Relaxed structures from a DFT study of one Ru atom on free-standing monolayer 1H-MoSe2 with a vacancy of one Mo and all its six Se neighbours

They can include metastable forms and reference structures, such as a clean host or a free molecule. Learned potentials proposed many of the starting structures, and made any amorphous part.

A slab (Mo26RuSe48), relaxed in r2SCAN+rVV10:
75
Lattice="14.8664 8.5831 0 -14.8664 8.5831 0 0 0 17" pbc="T T F"
Se 1.61 4.944 6.707
Se 2.923 1.758 6.764
Se -1.552 4.738 6.783
Se -4.961 4.756 6.827
Se 4.877 4.764 6.843
Se -10.019 7.634 6.809
Se 3.282 7.734 6.842
Se -0.031 7.764 6.833
Se 8.27 10.499 6.849
Se 8.194 4.758 6.874
Se -6.681 7.645 6.861
Se -3.33 7.627 6.86
Se 10.002 7.587 6.86
Se 6.607 7.67 6.874
Se -8.406 10.49 6.865
Se -5.022 10.501 6.872
Se -1.698 10.595 6.876
Se 1.58 10.64 6.873
Se 4.893 10.587 6.866
Se -3.359 13.403 6.877
Se 6.549 13.381 6.879
Se 3.155 13.523 6.879
Se -0.107 13.694 6.962
Se -2.932 1.704 7.48
Ru 0.968 0.63 8.018
Mo -4.944 2.865 8.435
Mo 1.398 3.197 8.394
Mo 4.771 2.849 8.483
Mo -1.018 3.054 8.457
Mo -6.629 5.733 8.508
Mo -3.288 5.662 8.477
Mo 6.54 5.725 8.508
Mo -10.001 5.783 8.527
Mo 0.002 5.843 8.48
Mo 3.263 5.795 8.478
Mo -11.66 8.409 8.479
Mo -8.378 8.583 8.516
Mo -5.011 8.579 8.51
Mo -1.688 8.649 8.507
Mo 8.309 8.602 8.518
Mo 1.62 8.694 8.504
Mo 4.926 8.662 8.507
Mo -6.715 11.427 8.52
Mo -3.377 11.474 8.544
Mo 6.586 11.466 8.517
Mo -0.072 11.575 8.538
Mo 3.232 11.575 8.531
Mo 9.836 5.686 8.573
Mo 11.625 8.038 8.629
Mo -1.968 14.425 8.635
Mo 1.667 14.581 8.558
Se 14.046 8.134 9.183
Se 2.926 1.832 10.019
Se -4.931 4.713 10.124
Se 4.853 4.753 10.135
Se -3.328 7.594 10.134
Se 6.59 7.67 10.146
Se -8.438 10.501 10.147
Se 8.319 10.521 10.137
Se -1.567 4.686 10.172
Se 8.137 4.735 10.191
Se -8.301 4.798 10.157
Se 1.594 4.862 10.193
Se -6.677 7.637 10.161
Se -10.051 7.651 10.227
Se -0.025 7.73 10.16
Se 3.274 7.702 10.151
Se -5.045 10.474 10.177
Se -1.693 10.55 10.179
Se 1.587 10.605 10.172
Se 4.906 10.57 10.169
Se 3.187 13.507 10.212
Se -0.062 13.55 10.196
Se 9.926 7.596 10.287
Se -3.413 13.338 10.293

A slab (Mo26RuSe48), relaxed in r2SCAN+rVV10:
75
Lattice="14.8664 8.5831 0 -14.8664 8.5831 0 0 0 17" pbc="T T F"
Se -3.487 13.283 6.707
Se -4.969 4.738 6.849
Se 8.117 4.712 6.833
Se 9.977 7.543 6.783
Se -5.067 10.44 6.842
Se -1.698 10.543 6.843
Se 8.256 10.485 6.827
Se 3.235 13.426 6.808
Se -0.071 13.74 6.763
Se -1.581 4.695 6.861
Se 4.831 4.74 6.876
Se 1.567 4.773 6.878
Se -6.733 7.619 6.866
Se -3.35 7.593 6.875
Se 6.586 7.637 6.86
Se -10.144 7.656 6.878
Se -0.035 7.674 6.875
Se 3.25 7.665 6.873
Se -8.436 10.462 6.873
Se 4.894 10.529 6.861
Se 1.568 10.601 6.865
Se 6.542 13.37 6.879
Se 2.943 1.813 6.961
Se 11.913 10.255 7.476
Ru -0.072 15.997 8.011
Mo 9.904 11.415 8.435
Mo -2.079 14.34 8.393
Mo 4.795 2.841 8.538
Mo -6.648 5.713 8.517
Mo -3.307 5.653 8.519
Mo 6.522 5.705 8.507
Mo 3.23 5.753 8.545
Mo 11.704 7.923 8.455
Mo -8.419 8.563 8.531
Mo -5.05 8.553 8.507
Mo -1.7 8.623 8.509
Mo 4.921 8.616 8.51
Mo 8.309 8.584 8.477
Mo 1.602 8.668 8.52
Mo -6.73 11.4 8.504
Mo -3.397 11.427 8.478
Mo 6.577 11.441 8.508
Mo 3.233 11.53 8.516
Mo -0.092 11.593 8.482
Mo -5.069 14.227 8.48
Mo 4.847 14.336 8.526
Mo 1.744 14.461 8.478
Mo -1.161 3.062 8.629
Mo 1.379 3.057 8.635
Mo -0.018 5.788 8.574
Mo -11.804 8.416 8.556
Se -0.034 0.917 9.181
Se -0.134 13.698 10.019
Se -4.964 4.684 10.137
Se -3.359 7.608 10.146
Se 6.616 7.651 10.134
Se 8.309 10.481 10.124
Se -1.701 10.571 10.135
Se 1.542 10.623 10.146
Se 3.09 1.845 10.196
Se 8.149 4.724 10.16
Se 4.873 4.758 10.179
Se -10.115 7.636 10.211
Se -6.712 7.616 10.169
Se 10.016 7.583 10.17
Se -0.044 7.735 10.192
Se 3.262 7.698 10.177
Se -8.402 10.473 10.172
Se -5.044 10.463 10.152
Se 4.903 10.53 10.161
Se -3.424 13.339 10.192
Se 3.204 13.446 10.227
Se 6.55 13.356 10.157
Se -1.627 4.755 10.287
Se 1.597 4.852 10.293

A slab (Mo26RuSe48), relaxed in r2SCAN+rVV10:
75
Lattice="14.8664 8.5831 0 -14.8664 8.5831 0 0 0 17" pbc="T T F"
Se -4.959 4.739 6.74
Se 4.957 4.738 6.74
Se -8.285 10.508 6.741
Se -1.625 10.504 6.741
Se 1.624 10.504 6.741
Se 8.283 10.508 6.74
Se -1.592 4.605 6.762
Se 1.59 4.604 6.762
Se -8.314 4.8 6.783
Se 8.312 4.8 6.783
Se -6.655 7.648 6.775
Se -3.298 7.58 6.775
Se -0.001 7.568 6.782
Se 3.296 7.58 6.775
Se 6.653 7.648 6.775
Se -10.085 7.659 6.762
Se 10.083 7.659 6.762
Se -4.917 10.521 6.775
Se 4.915 10.521 6.775
Se -3.192 13.486 6.762
Se 3.191 13.486 6.762
Se -2.979 1.72 6.88
Se 2.976 1.719 6.881
Se -0.001 13.729 6.881
Mo -4.914 2.837 8.346
Mo 4.912 2.837 8.346
Mo -0.001 11.493 8.346
Mo -1.236 2.703 8.434
Mo 1.233 2.703 8.434
Mo -3.298 5.625 8.408
Mo -0.001 5.628 8.437
Mo 3.296 5.625 8.409
Mo -6.626 5.722 8.42
Mo 6.625 5.722 8.42
Mo -9.994 5.77 8.437
Mo 9.992 5.77 8.437
Mo -11.91 8.301 8.434
Mo 11.908 8.301 8.434
Mo -8.348 8.626 8.409
Mo -4.956 8.584 8.416
Mo -1.643 8.568 8.42
Mo 1.642 8.567 8.42
Mo 4.955 8.583 8.416
Mo 8.346 8.626 8.409
Mo -6.599 11.46 8.42
Mo -3.224 11.499 8.409
Mo 3.222 11.499 8.409
Mo 6.597 11.46 8.42
Mo -1.724 14.747 8.435
Mo 1.722 14.746 8.435
Ru -0.002 0 8.861
Se -4.946 4.697 10.039
Se 4.944 4.697 10.039
Se -8.327 10.518 10.039
Se -1.596 10.535 10.039
Se 1.594 10.535 10.039
Se 8.325 10.518 10.039
Se -1.629 4.558 10.068
Se 1.627 4.558 10.068
Se -8.309 4.797 10.069
Se 8.308 4.797 10.069
Se -3.303 7.573 10.054
Se -0.001 7.573 10.069
Se 3.301 7.573 10.054
Se -10.107 7.715 10.068
Se -6.658 7.657 10.054
Se 6.657 7.657 10.055
Se 10.105 7.715 10.068
Se -4.908 10.52 10.055
Se 4.906 10.52 10.055
Se -3.134 13.477 10.069
Se 3.132 13.477 10.068
Se -1.791 1.034 10.259
Se 1.787 1.033 10.259
Se -0.001 15.101 10.26

A slab (Mo26RuSe48, net moment 2 μB), relaxed in r2SCAN+rVV10:
75
Lattice="14.8664 8.5831 0 -14.8664 8.5831 0 0 0 17" pbc="T T F"
Se -3.078 1.862 6.846
Se -1.626 4.691 6.837
Se 1.585 4.672 6.835
Se -10.028 7.621 6.835
Se -3.309 7.629 6.85
Se -0.012 7.625 6.847
Se 4.952 10.487 6.85
Se 6.597 13.344 6.847
Se 3.25 13.413 6.837
Se 0.073 13.573 6.845
Se 2.936 1.696 6.907
Se -4.941 4.738 6.856
Se 4.907 4.693 6.864
Se 8.292 4.788 6.858
Se -6.641 7.635 6.851
Se 3.292 7.599 6.851
Se 6.63 7.613 6.852
Se 10.059 7.681 6.854
Se -8.349 10.488 6.864
Se -4.959 10.52 6.851
Se -1.639 10.542 6.852
Se 1.631 10.519 6.856
Se 8.31 10.477 6.852
Se -3.185 13.455 6.854
Mo -4.879 2.822 8.5
Mo -1.415 2.848 8.5
Mo 4.8 2.773 8.5
Mo 1.309 2.856 8.5
Mo -6.613 5.713 8.5
Mo -3.296 5.702 8.5
Mo -0.021 5.693 8.5
Mo 3.265 5.669 8.5
Mo 6.599 5.696 8.5
Mo 9.99 5.769 8.5
Ru 14.119 8.154 8.497
Mo -11.739 8.29 8.5
Mo -8.325 8.577 8.5
Mo -4.97 8.594 8.5
Mo -1.654 8.605 8.5
Mo 1.64 8.584 8.5
Mo 4.957 8.566 8.5
Mo 8.312 8.578 8.5
Mo 11.788 8.594 8.499
Mo 6.625 11.433 8.5
Mo -6.635 11.451 8.5
Mo -3.283 11.494 8.5
Mo 0.003 11.532 8.499
Mo 3.289 11.463 8.5
Mo 4.919 14.302 8.5
Mo -1.53 14.497 8.499
Mo 1.759 14.518 8.499
Se 2.937 1.696 10.093
Se -4.941 4.738 10.145
Se 4.907 4.693 10.137
Se 8.292 4.788 10.142
Se -6.641 7.636 10.149
Se 3.291 7.599 10.15
Se 6.63 7.613 10.149
Se 10.06 7.681 10.145
Se -8.349 10.488 10.136
Se -4.959 10.52 10.149
Se -1.639 10.543 10.148
Se 1.631 10.52 10.144
Se 8.31 10.477 10.148
Se -3.185 13.456 10.144
Se -3.077 1.861 10.154
Se -1.626 4.691 10.163
Se 1.585 4.672 10.165
Se -10.028 7.621 10.165
Se -3.308 7.63 10.15
Se -0.012 7.626 10.153
Se 4.952 10.488 10.151
Se 6.597 13.344 10.153
Se 3.25 13.414 10.163
Se 0.073 13.573 10.153

A slab (Mo26RuSe48), relaxed in r2SCAN+rVV10:
75
Lattice="14.8664 8.5831 0 -14.8664 8.5831 0 0 0 17" pbc="T T F"
Se -1.595 4.645 6.738
Se 1.592 4.645 6.738
Se -4.934 4.73 6.717
Se 4.932 4.731 6.717
Se -10.057 7.656 6.738
Se 10.054 7.656 6.738
Se -8.284 10.509 6.714
Se 8.282 10.509 6.714
Se -3.228 13.492 6.748
Se 3.225 13.493 6.748
Se -8.279 4.797 6.756
Se 8.277 4.797 6.756
Se -3.28 7.623 6.766
Se -0.001 7.616 6.772
Se 3.277 7.623 6.766
Se -6.63 7.651 6.754
Se 6.628 7.651 6.754
Se -11.83 10.283 6.828
Se 11.828 10.283 6.829
Se -4.925 10.534 6.761
Se 4.923 10.534 6.761
Se -1.606 10.592 6.784
Se 1.603 10.592 6.784
Se -0.001 13.81 6.785
Mo -9.969 11.405 8.325
Mo 9.966 11.405 8.325
Mo -1.379 2.667 8.366
Mo 1.378 2.666 8.366
Mo -3.273 5.647 8.383
Mo -0.001 5.643 8.412
Mo 3.271 5.647 8.383
Mo -6.595 5.721 8.396
Mo 6.592 5.721 8.396
Mo -9.942 5.778 8.414
Mo 9.939 5.777 8.414
Mo -11.864 8.29 8.441
Mo 11.862 8.289 8.441
Mo -8.325 8.633 8.384
Mo -4.952 8.598 8.404
Mo -1.635 8.613 8.415
Mo 1.632 8.613 8.415
Mo 4.95 8.598 8.404
Mo 8.323 8.633 8.384
Mo -6.619 11.466 8.403
Mo -3.273 11.526 8.414
Mo 3.27 11.526 8.414
Mo 6.617 11.466 8.403
Mo -0.001 11.644 8.423
Mo -1.802 14.695 8.406
Mo 1.799 14.695 8.406
Ru 0 0.572 8.877
Se -1.625 4.553 10.018
Se 1.623 4.553 10.018
Se -4.913 4.696 10.015
Se 4.911 4.696 10.015
Se -3.29 7.596 10.041
Se 3.288 7.596 10.041
Se -6.642 7.657 10.034
Se 6.64 7.657 10.034
Se -8.338 10.518 10.024
Se 8.336 10.518 10.024
Se -0.001 13.837 10.002
Se -8.267 4.798 10.052
Se 8.265 4.798 10.053
Se -0.001 7.6 10.057
Se -10.055 7.707 10.057
Se 10.053 7.707 10.057
Se -4.939 10.528 10.052
Se 4.936 10.528 10.052
Se -1.615 10.585 10.054
Se 1.612 10.585 10.054
Se -3.235 13.494 10.067
Se 3.232 13.495 10.067
Se -12.933 9.627 10.286
Se 12.932 9.627 10.285

A slab (Mo26RuSe48), relaxed in r2SCAN+rVV10:
75
Lattice="14.8664 8.5831 0 -14.8664 8.5831 0 0 0 17" pbc="T T F"
Se -1.612 4.94 6.706
Se -2.926 1.754 6.762
Se 1.551 4.734 6.783
Se -4.88 4.761 6.843
Se 4.959 4.753 6.827
Se 10.016 7.631 6.807
Se -3.284 7.73 6.842
Se 0.029 7.76 6.834
Se -8.272 10.496 6.849
Se -8.197 4.756 6.875
Se -10.003 7.584 6.86
Se 3.328 7.623 6.861
Se 6.678 7.642 6.861
Se -6.609 7.667 6.875
Se 5.02 10.498 6.874
Se 8.403 10.487 6.865
Se -4.896 10.583 6.866
Se -1.581 10.636 6.873
Se 1.696 10.591 6.877
Se -6.552 13.378 6.879
Se 3.357 13.402 6.878
Se -3.158 13.518 6.877
Se 0.105 13.69 6.961
Se 2.932 1.7 7.468
Ru -0.97 0.625 8.011
Mo 4.94 2.861 8.434
Mo -1.399 3.192 8.392
Mo -4.773 2.845 8.482
Mo 1.017 3.047 8.454
Mo -6.542 5.723 8.509
Mo 3.286 5.658 8.477
Mo 6.626 5.729 8.508
Mo -3.264 5.791 8.478
Mo -0.003 5.838 8.48
Mo 9.999 5.78 8.525
Mo 11.659 8.405 8.477
Mo -8.31 8.6 8.518
Mo 1.686 8.645 8.507
Mo 5.008 8.576 8.51
Mo 8.376 8.58 8.516
Mo -4.928 8.659 8.507
Mo -1.622 8.69 8.504
Mo 6.713 11.424 8.521
Mo -6.588 11.463 8.516
Mo 3.374 11.472 8.545
Mo -3.235 11.571 8.531
Mo 0.07 11.572 8.538
Mo -9.838 5.684 8.574
Mo -11.627 8.039 8.628
Mo 1.965 14.424 8.636
Mo -1.67 14.575 8.555
Se -14.047 8.134 9.181
Se -2.928 1.828 10.018
Se -4.854 4.749 10.135
Se 4.929 4.709 10.123
Se 3.325 7.59 10.135
Se -6.591 7.667 10.147
Se -8.322 10.519 10.137
Se 8.436 10.498 10.146
Se -8.139 4.733 10.192
Se 1.566 4.679 10.17
Se 8.299 4.795 10.156
Se -1.595 4.856 10.191
Se 6.675 7.634 10.161
Se 10.05 7.647 10.226
Se -3.276 7.698 10.151
Se 0.024 7.725 10.16
Se 1.691 10.547 10.18
Se 5.042 10.472 10.178
Se -4.908 10.566 10.169
Se -1.589 10.601 10.172
Se -3.19 13.504 10.211
Se 0.059 13.548 10.195
Se -9.929 7.595 10.286
Se 3.41 13.337 10.294

A slab (Mo26RuSe48), relaxed in r2SCAN+rVV10:
75
Lattice="14.8664 8.5831 0 -14.8664 8.5831 0 0 0 17" pbc="T T F"
Se -9.928 7.594 6.712
Se 3.409 13.337 6.706
Se -8.139 4.732 6.807
Se 1.566 4.681 6.83
Se 8.299 4.795 6.843
Se -1.595 4.857 6.809
Se 6.676 7.634 6.839
Se 10.05 7.647 6.773
Se -3.276 7.698 6.848
Se 0.023 7.726 6.84
Se 1.69 10.547 6.82
Se 5.042 10.471 6.822
Se -4.908 10.566 6.831
Se -1.59 10.601 6.828
Se -3.19 13.503 6.789
Se 0.059 13.548 6.805
Se -4.854 4.749 6.865
Se 4.929 4.71 6.876
Se 3.325 7.591 6.865
Se -6.592 7.666 6.853
Se -8.321 10.518 6.862
Se 8.437 10.497 6.853
Se -2.927 1.828 6.98
Se -14.048 8.136 7.816
Mo -9.839 5.683 8.425
Mo -11.627 8.035 8.37
Mo 1.964 14.422 8.366
Mo -1.672 14.576 8.445
Mo -4.773 2.845 8.517
Mo 1.017 3.049 8.545
Mo -6.542 5.722 8.49
Mo 3.287 5.659 8.523
Mo 6.627 5.729 8.492
Mo -3.265 5.791 8.522
Mo -0.004 5.839 8.52
Mo 9.999 5.78 8.474
Mo 11.659 8.406 8.522
Mo -8.311 8.599 8.481
Mo 1.686 8.646 8.492
Mo 5.009 8.576 8.489
Mo 8.377 8.58 8.484
Mo -4.928 8.658 8.493
Mo -1.622 8.69 8.496
Mo 6.713 11.424 8.479
Mo -6.588 11.463 8.483
Mo 3.374 11.471 8.455
Mo -3.235 11.57 8.469
Mo 0.069 11.572 8.462
Mo 4.942 2.861 8.564
Mo -1.399 3.192 8.608
Ru -0.97 0.625 8.985
Se 2.931 1.7 9.522
Se 0.105 13.69 10.039
Se -8.196 4.755 10.125
Se -10.004 7.583 10.139
Se 3.328 7.624 10.139
Se 6.679 7.642 10.138
Se -6.61 7.666 10.125
Se 5.02 10.498 10.126
Se 8.404 10.487 10.135
Se -4.896 10.582 10.134
Se -1.582 10.636 10.128
Se 1.696 10.592 10.123
Se -6.551 13.377 10.121
Se 3.358 13.4 10.122
Se -3.158 13.517 10.123
Se -2.925 1.755 10.236
Se 1.551 4.735 10.216
Se -4.88 4.76 10.156
Se 4.96 4.753 10.172
Se 10.018 7.631 10.192
Se -3.285 7.73 10.158
Se 0.029 7.76 10.166
Se -8.272 10.496 10.15
Se -1.612 4.941 10.294

A slab (Mo26Se48, net moment 2 μB), relaxed in r2SCAN+rVV10:
74
Lattice="14.8664 8.5831 0 -14.8664 8.5831 0 0 0 17" pbc="T T F"
Se 1.631 4.726 6.784
Se 4.975 4.775 6.811
Se -10.065 7.624 6.817
Se 10.033 7.625 6.839
Se -8.265 10.487 6.811
Se -3.259 13.41 6.824
Se 3.334 13.424 6.821
Se -4.862 4.718 6.887
Se -1.537 4.677 6.851
Se -8.215 4.777 6.881
Se -6.62 7.628 6.878
Se -3.255 7.606 6.889
Se 3.328 7.649 6.87
Se 0.028 7.65 6.877
Se 6.673 7.655 6.867
Se -4.915 10.491 6.864
Se 5 10.523 6.871
Se 8.383 10.498 6.891
Se -1.588 10.566 6.882
Se 1.656 10.578 6.875
Se -6.583 13.353 6.862
Se 0.027 13.719 6.913
Se -2.963 1.723 6.961
Se -11.747 10.369 7.066
Mo 4.952 2.873 8.406
Mo -4.797 2.818 8.535
Mo -1.226 2.898 8.527
Mo 1.369 2.988 8.479
Mo -6.553 5.709 8.529
Mo -3.207 5.66 8.534
Mo 0.055 5.71 8.533
Mo 3.314 5.678 8.486
Mo 6.621 5.727 8.507
Mo -9.901 5.755 8.528
Mo -11.793 8.201 8.482
Mo 11.693 8.294 8.526
Mo -8.349 8.607 8.488
Mo -4.937 8.581 8.52
Mo -1.61 8.62 8.529
Mo 1.674 8.629 8.52
Mo 5.003 8.605 8.517
Mo 8.359 8.578 8.525
Mo -6.6 11.429 8.504
Mo 6.675 11.45 8.53
Mo -3.268 11.487 8.518
Mo 3.33 11.498 8.516
Mo 0.035 11.601 8.515
Mo -4.91 14.314 8.517
Mo -1.835 14.505 8.507
Mo 1.904 14.558 8.48
Se 0.489 0.658 8.607
Se -2.97 1.733 10.102
Se 4.942 4.711 10.128
Se 3.334 7.617 10.146
Se -6.646 7.654 10.148
Se -8.337 10.501 10.121
Se 0.037 13.75 10.093
Se -4.867 4.722 10.18
Se -1.526 4.675 10.216
Se 1.686 4.664 10.212
Se -8.218 4.784 10.181
Se -3.262 7.615 10.169
Se 6.662 7.638 10.165
Se 10.031 7.617 10.209
Se -10.103 7.71 10.181
Se 0.04 7.654 10.181
Se -4.931 10.499 10.165
Se 4.988 10.52 10.174
Se 8.378 10.491 10.17
Se -1.587 10.579 10.162
Se 1.657 10.582 10.161
Se -6.593 13.344 10.156
Se -3.252 13.416 10.203
Se 3.3 13.45 10.192
